Relaxed surfaces of Nb3TeI6Br (P3m1)

Miller indices refer to the conventional cell with roughly a = 7.7 Å, c = 7.8 Å. A slab's termination, or an adsorbate's site, needn't be the most stable one. Unless it was free, the lattice is the bulk crystal's, which may come from another functional.

A (0001) slab (2 Br, 12 I, 6 Nb and 2 Te atoms), relaxed in r2SCAN+rVV10 with the first 8 atoms held:
22
Lattice="7.5721 0 0 -3.786 6.5576 0 0 0 25.6191" pbc="T T F"
I 3.786 0.023 10.806
I 1.913 3.267 10.806
I 5.659 3.267 10.806
Te 0 0 11.308
I 1.934 1.116 14.311
I 5.638 1.116 14.311
I 3.786 4.325 14.311
Br 0 4.372 14.852
I 1.922 1.11 7.379
I 5.65 1.11 7.379
I 3.786 4.338 7.379
Br 0 4.372 7.948
Nb 0 1.756 9.249
Nb -2.266 5.68 9.249
Nb 2.266 5.68 9.249
Nb 0 1.751 16.168
Nb -2.269 5.682 16.168
Nb 2.269 5.682 16.168
I 3.786 0.027 17.719
I 1.916 3.265 17.719
I 5.656 3.265 17.719
Te 0 0 18.24

A (0001) slab (3 Br, 18 I, 9 Nb and 3 Te atoms), relaxed in r2SCAN+rVV10 with the first 11 atoms held:
33
Lattice="7.5721 0 0 -3.786 6.5576 0 0 0 32.5399" pbc="T T F"
I 1.934 1.116 14.311
I 5.638 1.116 14.311
I 3.786 4.325 14.311
Br 0 4.372 14.852
Nb 0 1.758 16.159
Nb -2.263 5.678 16.159
Nb 2.263 5.678 16.159
I 3.786 0.023 17.727
I 1.913 3.267 17.727
I 5.659 3.267 17.727
Te 0 0 18.229
I 1.922 1.11 7.284
I 5.65 1.11 7.284
I 3.786 4.339 7.284
Br 0 4.372 7.856
Nb 0 1.754 9.154
Nb -2.267 5.681 9.154
Nb 2.267 5.681 9.154
I 3.786 0.026 10.712
I 1.916 3.266 10.712
I 5.656 3.266 10.712
Te 0 0 11.215
I 1.93 1.114 21.316
I 5.643 1.114 21.316
I 3.786 4.33 21.316
Br 0 4.372 21.854
Nb 0 1.752 23.173
Nb -2.268 5.681 23.173
Nb 2.268 5.681 23.173
I 3.786 0.027 24.722
I 1.916 3.265 24.722
I 5.656 3.265 24.722
Te 0 0 25.244

A (0001) slab (2 Br, 12 I, 6 Nb and 2 Te atoms), relaxed in r2SCAN+rVV10 with the first 8 atoms held:
22
Lattice="7.591 0 0 -3.7955 6.574 0 0 0 25.6478" pbc="T T F"
I 3.796 0.02 10.799
I 1.915 3.277 10.799
I 5.676 3.277 10.799
Te 0 0 11.289
I 1.934 1.117 14.359
I 5.657 1.117 14.359
I 3.796 4.34 14.359
Br 0 4.383 14.895
I 1.926 1.112 7.373
I 5.665 1.112 7.373
I 3.796 4.35 7.373
Br 0 4.383 7.938
Nb 0 1.761 9.238
Nb -2.27 5.693 9.238
Nb 2.27 5.693 9.238
Nb 0 1.756 16.214
Nb -2.275 5.696 16.214
Nb 2.275 5.696 16.214
I 3.796 0.026 17.761
I 1.921 3.274 17.761
I 5.67 3.274 17.761
Te 0 0 18.283

A (01-12) slab (4 Br, 24 I, 12 Nb and 4 Te atoms), relaxed in r2SCAN+rVV10 with the first 21 atoms held:
44
Lattice="7.591 0 0 0 14.8808 0 0 0 29.6094" pbc="T T F"
I 3.796 12.327 11.994
Br 0 7.126 12.49
Nb 0 10.059 12.565
I 3.796 6.913 12.983
I 1.881 0.376 13.548
I 5.71 0.376 13.548
Nb 1.521 12.387 13.798
Nb 6.07 12.387 13.798
I 1.934 9.761 14.493
I 5.657 9.761 14.493
Te 3.796 3.501 14.65
I 0 3.255 15.073
Nb 3.796 0.987 15.644
Br 3.796 12.935 15.568
I 0 12.721 16.062
I 1.915 6.185 16.626
I 5.676 6.185 16.626
Nb 2.275 3.314 16.877
Nb 5.316 3.314 16.877
I 1.861 0.688 17.571
I 5.73 0.688 17.571
I 3.795 2.947 7.395
Te 3.796 6.902 8.484
I 0 6.335 8.871
Nb 3.796 4.481 9.578
I 1.896 9.45 10.449
I 5.696 9.45 10.448
Nb 2.251 6.63 10.728
Nb 5.341 6.63 10.728
I 1.841 3.911 11.346
I 5.751 3.912 11.345
Te 0 12.581 11.559
Te 7.532 9.299 17.715
I 3.826 9.266 18.115
Br 0.01 3.858 18.634
Nb 7.589 6.785 18.721
I 3.792 3.633 19.153
I 1.545 12.062 19.669
Nb 6.034 8.976 19.938
Nb 1.482 9.248 19.924
I 1.97 6.608 20.643
I 5.709 6.414 20.696
Br 3.863 9.669 21.524
I 7.497 9.617 22.18
